Relaxed surfaces of LaMg2 (Fd-3m)

Miller indices refer to the conventional cell with roughly a = 8.8 Å. A slab's termination, or an adsorbate's site, needn't be the most stable one. Unless it was free, the lattice is the bulk crystal's, which may come from another functional.

A (111) slab (6 La and 12 Mg atoms), relaxed in r2SCAN with the first 6 atoms held:
18
Lattice="6.2165 0 0 -3.1083 5.3837 0 0 0 28.9639" pbc="T T F"
La -1.554 4.486 12.896
Mg 4.662 0.897 13.53
La 1.554 2.692 14.165
Mg 0 0 16.068
Mg 3.108 0 16.068
Mg -1.554 2.692 16.068
La 4.662 0.897 7.998
Mg 1.554 2.692 8.369
La -1.554 4.486 9.081
Mg -0.001 1.794 10.966
Mg 3.11 1.794 10.966
Mg 1.554 4.488 10.966
La 1.554 2.692 18.147
Mg -1.554 4.486 18.6
La 4.662 0.897 19.185
Mg 1.554 0.871 21.113
Mg -0.022 3.602 21.113
Mg 3.131 3.602 21.113

A (111) slab (12 La and 24 Mg atoms), relaxed in r2SCAN with the first 16 atoms held:
36
Lattice="6.2165 0 0 0 10.7673 0 0 0 30.8673" pbc="T T F"
La 1.554 4.486 12.896
La 4.662 9.87 12.896
Mg 1.554 0.897 13.53
Mg 4.662 6.281 13.53
La 4.662 2.692 14.165
La 1.554 8.075 14.165
Mg 0 0 16.068
Mg 3.108 0 16.068
Mg 1.554 2.692 16.068
Mg 0 5.384 16.068
Mg 3.108 5.384 16.068
Mg 4.662 8.075 16.068
La 4.662 2.692 17.972
La 1.554 8.075 17.972
Mg 1.554 4.486 18.606
Mg 4.662 9.87 18.606
La 1.554 0.963 8.032
Mg 4.662 2.598 8.423
Mg 1.554 8.241 8.513
La 4.662 9.916 9.1
La 1.554 4.461 9.174
Mg 0.003 1.815 10.998
Mg 3.105 1.815 10.998
Mg 4.662 4.481 10.98
Mg 0.002 7.171 10.959
Mg 3.107 7.171 10.959
Mg 1.554 9.906 11.019
La 4.662 6.302 19.2
La 1.554 0.89 19.357
Mg 4.662 0.892 21.115
Mg 0.009 3.6 21.081
Mg 3.099 3.6 21.081
Mg 1.554 6.281 21.074
Mg 3.116 8.992 21.108
Mg 6.209 8.992 21.108
La 1.554 0.925 22.567

A (311) slab (20 La and 40 Mg atoms), relaxed in r2SCAN:
60
Lattice="6.2165 0 0 0 20.6178 0 0 0 28.8936" pbc="T T F"
Mg 4.662 4.237 8.034
La 1.554 8.977 9.033
La 4.662 19.121 9.006
Mg 3.116 1.786 9.135
Mg 6.209 1.786 9.135
Mg 4.662 7.022 9.186
Mg 0.008 12.201 9.231
Mg 3.1 12.201 9.231
Mg 1.554 17.187 9.16
La 1.554 5.132 9.622
La 4.662 15.51 9.579
Mg 1.554 20.102 10.444
Mg 4.662 9.854 10.464
La 4.662 4.212 11.361
La 1.554 14.495 11.509
Mg 1.554 2.335 11.759
Mg 0.009 7.514 11.805
Mg 3.099 7.514 11.805
Mg 4.662 12.715 11.819
Mg 0 17.774 11.808
Mg 3.108 17.774 11.808
La 4.662 0.44 12.046
La 1.554 10.806 12.115
Mg 1.554 5.144 13.135
Mg 4.662 15.467 13.167
La 4.662 9.849 14.092
La 1.554 20.127 14.093
Mg 3.117 2.796 14.396
Mg 6.208 2.796 14.396
Mg 1.554 7.966 14.447
Mg 4.662 18.275 14.447
Mg 3.117 13.136 14.498
Mg 6.208 13.136 14.498
La 4.662 6.083 14.802
La 1.554 16.423 14.801
Mg 4.662 0.465 15.727
Mg 1.554 10.788 15.759
La 1.554 5.126 16.779
La 4.662 15.492 16.847
Mg 4.662 3.217 17.074
Mg 0.009 8.418 17.088
Mg 3.099 8.418 17.088
Mg 1.554 13.597 17.135
Mg 0 18.776 17.086
Mg 3.108 18.776 17.086
La 1.554 1.437 17.384
La 4.662 11.72 17.533
Mg 4.662 6.078 18.429
Mg 1.554 16.448 18.45
La 4.662 0.422 19.314
La 1.554 10.8 19.271
Mg 0.008 3.731 19.662
Mg 3.1 3.731 19.662
Mg 4.662 8.91 19.708
Mg 1.554 19.362 19.734
Mg 3.116 14.146 19.759
Mg 6.209 14.146 19.759
La 1.554 6.955 19.861
La 4.662 17.429 19.887
Mg 4.662 11.695 20.859

A (100) slab (16 La and 32 Mg atoms), relaxed in r2SCAN:
48
Lattice="6.2165 0 0 0 12.433 0 0 0 33.2229" pbc="T T F"
Mg 1.584 7.771 8.014
Mg 4.632 7.771 8.014
La 3.108 4.61 9.091
La 3.108 10.931 9.091
Mg 0 0.061 10.042
Mg 0 3.047 10.042
Mg 0 6.14 9.998
Mg 0 9.402 9.998
La 3.108 1.554 11.134
La 3.108 7.771 11.067
Mg 1.563 4.642 12.212
Mg 4.654 4.642 12.212
Mg 1.563 10.899 12.212
Mg 4.654 10.899 12.212
La 0 7.771 13.257
La 0 1.554 13.382
Mg 3.108 0.001 14.44
Mg 3.108 3.108 14.44
Mg 3.108 6.222 14.39
Mg 3.108 9.319 14.39
La 0 4.634 15.498
La 0 10.908 15.498
Mg 1.559 1.554 16.649
Mg 4.657 1.554 16.649
Mg 1.549 7.771 16.574
Mg 4.668 7.771 16.574
La 3.108 4.691 17.725
La 3.108 10.85 17.725
Mg 0 0.006 18.833
Mg 0 3.102 18.833
Mg 0 6.217 18.783
Mg 0 9.324 18.783
La 3.108 7.771 19.841
La 3.108 1.554 19.966
Mg 1.545 4.682 21.01
Mg 4.671 4.682 21.01
Mg 1.545 10.859 21.01
Mg 4.671 10.859 21.01
La 0 7.771 22.089
La 0 1.554 22.156
Mg 3.108 3.185 23.225
Mg 3.108 6.278 23.181
Mg 3.108 9.264 23.181
Mg 3.108 12.356 23.225
La 0 4.714 24.132
La 0 10.827 24.132
Mg 1.524 1.554 25.209
Mg 4.692 1.554 25.209

A (110) slab (10 La and 20 Mg atoms), relaxed in r2SCAN with the first 12 atoms held:
30
Lattice="6.2165 0 0 0 8.7915 0 0 0 29.6271" pbc="T T F"
Mg 4.662 2.198 12.482
Mg 1.554 6.594 12.482
La 1.554 1.099 14.037
Mg 0 4.396 14.037
Mg 3.108 4.396 14.037
La 4.662 7.693 14.037
Mg 4.662 2.198 15.591
Mg 1.554 6.594 15.591
Mg 0 0 17.145
Mg 3.108 0 17.145
La 1.554 3.297 17.145
La 4.662 5.495 17.145
Mg 0 4.396 7.948
Mg 3.108 4.396 7.948
La 1.554 1.204 8.076
La 4.662 7.587 8.076
Mg 4.662 2.14 9.328
Mg 1.554 6.651 9.328
La 1.554 3.239 10.882
La 4.662 5.553 10.882
Mg 0 0 10.95
Mg 3.108 0 10.95
Mg 4.662 2.201 18.672
Mg 1.554 6.59 18.672
La 1.554 1.077 20.177
La 4.662 7.714 20.177
Mg 0 4.396 20.272
Mg 3.108 4.396 20.272
Mg 4.662 2.043 21.717
Mg 1.554 6.748 21.717

A (211) slab (24 La and 48 Mg atoms), relaxed in r2SCAN:
72
Lattice="6.2165 0 0 0 30.4545 0 0 0 26.4073" pbc="T T F"
Mg 0.006 2.622 7.987
Mg 3.102 2.622 7.987
Mg 4.662 22.76 8.741
Mg 1.554 0.061 8.785
Mg 4.662 7.458 8.796
La 1.554 5.814 8.86
Mg 1.554 15.215 8.858
La 1.554 21.092 8.903
La 1.554 24.702 8.927
La 1.554 9.341 8.971
Mg 0.008 12.587 9.565
Mg 3.1 12.587 9.565
Mg 0.019 27.891 9.636
Mg 3.089 27.891 9.636
Mg 1.554 17.836 10.369
La 4.662 19.686 10.445
La 4.662 0.653 10.549
Mg 4.662 10.093 10.534
La 4.662 15.789 10.541
Mg 4.662 25.366 10.53
Mg 1.554 2.61 10.598
La 4.662 4.35 10.603
Mg 3.123 7.569 11.502
Mg 6.202 7.569 11.502
Mg 3.123 22.815 11.454
Mg 6.202 22.815 11.454
La 1.554 14.644 12.108
La 1.554 10.789 12.205
Mg 4.662 12.696 12.236
La 1.554 29.915 12.215
Mg 1.554 20.298 12.281
La 1.554 25.954 12.267
Mg 4.662 27.953 12.271
Mg 1.554 5.077 12.396
Mg 3.11 17.773 13.094
Mg 6.215 17.773 13.094
Mg 0.002 2.53 13.313
Mg 3.106 2.53 13.313
Mg 4.662 15.226 14.011
Mg 4.662 0.005 14.127
Mg 1.554 22.805 14.136
La 4.662 24.803 14.14
Mg 1.554 7.607 14.171
La 4.662 9.514 14.202
La 4.662 20.843 14.192
La 4.662 5.659 14.3
Mg 0.015 12.734 14.905
Mg 3.093 12.734 14.905
Mg 0.015 27.942 14.953
Mg 3.093 27.942 14.953
La 1.554 15.953 15.804
Mg 4.662 17.693 15.809
La 1.554 4.514 15.866
Mg 1.554 10.21 15.873
La 1.554 19.65 15.859
Mg 1.554 25.391 15.878
La 1.554 0.617 15.962
Mg 4.662 2.467 16.039
Mg 3.117 7.716 16.843
Mg 6.208 7.716 16.843
Mg 3.128 22.867 16.772
Mg 6.197 22.867 16.772
La 4.662 10.962 17.436
Mg 4.662 5.088 17.549
La 4.662 14.489 17.547
La 4.662 26.055 17.481
La 4.662 29.666 17.505
Mg 1.554 12.845 17.612
Mg 4.662 20.242 17.623
Mg 1.554 27.997 17.666
Mg 3.115 17.681 18.42
Mg 6.21 17.681 18.42

A (331) slab (24 La and 48 Mg atoms), relaxed in r2SCAN:
72
Lattice="6.2165 0 0 0 27.0971 0 0 0 27.7414" pbc="T T F"
Mg 4.662 3.074 8.024
La 4.662 8.836 8.435
La 1.554 22.43 8.395
Mg 3.119 5.668 8.899
Mg 6.206 5.668 8.899
Mg 4.662 12.564 8.92
Mg 0.002 19.258 8.916
Mg 3.106 19.258 8.916
Mg 1.554 26.147 8.889
La 1.554 2.466 9.74
La 4.662 16.028 9.788
Mg 4.662 21.772 9.808
Mg 1.554 8.172 9.858
La 1.554 13.858 10.098
La 4.662 0.39 10.223
Mg 0.01 10.704 10.839
Mg 3.099 10.704 10.839
Mg 1.554 17.382 10.784
Mg 3.111 24.272 10.825
Mg 6.214 24.272 10.825
Mg 4.662 3.89 10.952
La 1.554 21.103 11.448
La 4.662 7.548 11.511
Mg 4.662 13.196 11.887
Mg 1.554 26.756 11.912
La 4.662 18.796 12.019
La 1.554 5.312 12.137
Mg 4.662 22.458 12.818
Mg 1.554 8.915 12.853
Mg 0.02 15.653 12.878
Mg 3.088 15.653 12.878
Mg 3.113 2.138 12.97
Mg 6.212 2.138 12.97
La 1.554 12.464 13.568
La 4.662 25.99 13.574
Mg 1.554 18.17 13.798
Mg 4.662 4.648 13.943
La 4.662 10.355 14.173
La 1.554 23.926 14.167
Mg 0.005 20.681 14.771
Mg 3.103 20.681 14.771
Mg 1.554 0.361 14.923
Mg 3.128 7.165 14.864
Mg 6.196 7.165 14.864
Mg 4.662 13.904 14.889
La 4.662 17.507 15.604
La 1.554 4.023 15.722
Mg 4.662 23.16 15.829
Mg 1.554 9.622 15.854
La 1.554 15.27 16.23
La 4.662 1.715 16.294
Mg 1.554 18.929 16.79
Mg 3.118 12.114 16.902
Mg 6.207 12.114 16.902
Mg 0.003 25.644 16.917
Mg 3.106 25.644 16.917
Mg 4.662 5.437 16.957
La 1.554 22.429 17.519
La 4.662 8.961 17.644
Mg 1.554 1.047 17.933
Mg 4.662 14.647 17.883
La 1.554 6.791 17.953
La 4.662 20.352 18.002
Mg 3.11 3.561 18.825
Mg 6.215 3.561 18.825
Mg 1.554 10.254 18.822
Mg 0.011 17.151 18.843
Mg 3.097 17.151 18.843
Mg 4.662 23.769 18.853
La 4.662 0.389 19.346
La 1.554 13.983 19.306
Mg 1.554 19.745 19.717

A (210) slab (12 La and 24 Mg atoms), relaxed in r2SCAN with the first 14 atoms held:
36
Lattice="8.7915 0 0 -4.3957 9.8292 0 0 0 27.435" pbc="T T F"
Mg 2.198 3.932 11.752
Mg 0 8.846 11.752
La 3.297 7.372 12.243
Mg 6.594 0.983 12.735
Mg 0 5.897 12.735
La 5.495 4.423 13.226
Mg 0 2.949 13.717
Mg -2.198 7.863 13.717
La 3.297 1.474 14.209
Mg 0 0 14.7
Mg 2.198 4.915 14.7
La 1.099 8.355 15.192
Mg 6.594 1.966 15.683
Mg 4.396 6.88 15.683
Mg -2.083 5.971 7.952
La -1.116 9.326 8.543
Mg 2.085 2.86 8.869
Mg 4.39 7.888 8.89
La 1.044 6.37 9.384
Mg 4.379 4.903 9.759
Mg 2.194 9.774 9.798
La -1.095 3.42 10.316
Mg 4.411 1.96 10.75
Mg -2.187 6.88 10.823
La 1.092 0.491 11.252
La -1.121 5.408 16.258
Mg 4.383 3.916 16.648
Mg -2.238 8.874 16.715
La 1.124 2.467 17.104
Mg 4.409 0.97 17.602
Mg 2.227 5.943 17.656
La 3.276 9.344 17.989
Mg 0.014 7.874 18.528
Mg 6.609 2.951 18.555
La 5.508 6.317 18.898
Mg -0.074 4.958 19.393
